Relaxed crystal structures

Mg2TeSe (I-42d), relaxed in PBE:
{"group": "I-42d", "cell": {"a": 6.257, "c": 12.45}, "sites": [["Se", "4a", 0, 0, 0], ["Te", "4b", 0, 0, 0.5], ["Mg", "8d", 0.2233, 0.25, 0.125]]}

CaMgTe2 (Pna21), relaxed in PBE:
{"group": "Pna2_1", "cell": {"a": 8.638, "b": 10.489, "c": 6.435}, "sites": [["Mg", "4a", 0.0783, 0.1293, 0], ["Ca", "4a", 0.4123, 0.1226, 0.452], ["Te", "4a", 0.4088, 0.1379, 0.9492], ["Te", "4a", 0.0594, 0.1112, 0.4476]]}

MgTe (Pm-3n), relaxed in PBE:
{"group": "Pm-3n", "cell": {"a": 8.001}, "sites": [["Mg", "6c", 0.25, 0, 0.5], ["Te", "6d", 0.25, 0.5, 0]]}

Mg2TeS (Pna21), relaxed in PBE:
{"group": "Pna2_1", "cell": {"a": 7.48, "b": 8.646, "c": 6.976}, "sites": [["S", "4a", 0.0747, 0.1268, 0], ["Te", "4a", 0.4098, 0.1228, 0.5006], ["Mg", "4a", 0.3946, 0.1442, 0.904], ["Mg", "4a", 0.0626, 0.1056, 0.3543]]}

MgTe2 (Pa-3), relaxed in PBE:
{"group": "Pa-3", "cell": {"a": 7.108}, "sites": [["Mg", "4a", 0, 0, 0], ["Te", "8c", 0.3867, 0.3867, 0.3867]]}

BaMgTe2 (I4/mcm), relaxed in PBE:
{"group": "I4/mcm", "cell": {"a": 8.35, "c": 7.734}, "sites": [["Ba", "4a", 0, 0, 0.25], ["Mg", "4b", 0, 0.5, 0.25], ["Te", "8h", 0.1798, 0.6798, 0]]}

Mg2TeS (P41212), relaxed in PBE:
{"group": "P4_12_12", "cell": {"a": 7.328, "c": 8.738}, "sites": [["S", "4a", 0.1938, 0.1938, 0], ["Te", "4a", 0.8111, 0.8111, 0], ["Mg", "8b", 0.353, 0.3075, 0.7708]]}

Mg2OTe (Pna21), relaxed in PBE:
{"group": "Pna2_1", "cell": {"a": 6.735, "b": 7.721, "c": 6.228}, "sites": [["O", "4a", 0.0653, 0.1333, 0], ["Te", "4a", 0.3825, 0.1222, 0.4971], ["Mg", "4a", 0.3617, 0.1741, 0.9624], ["Mg", "4a", 0.0131, 0.0556, 0.3001]]}

MgZnTe2 (I-42d), relaxed in PBE:
{"group": "I-42d", "cell": {"a": 6.364, "c": 12.616}, "sites": [["Mg", "4a", 0, 0, 0], ["Zn", "4b", 0, 0, 0.5], ["Te", "8d", 0.2674, 0.25, 0.125]]}
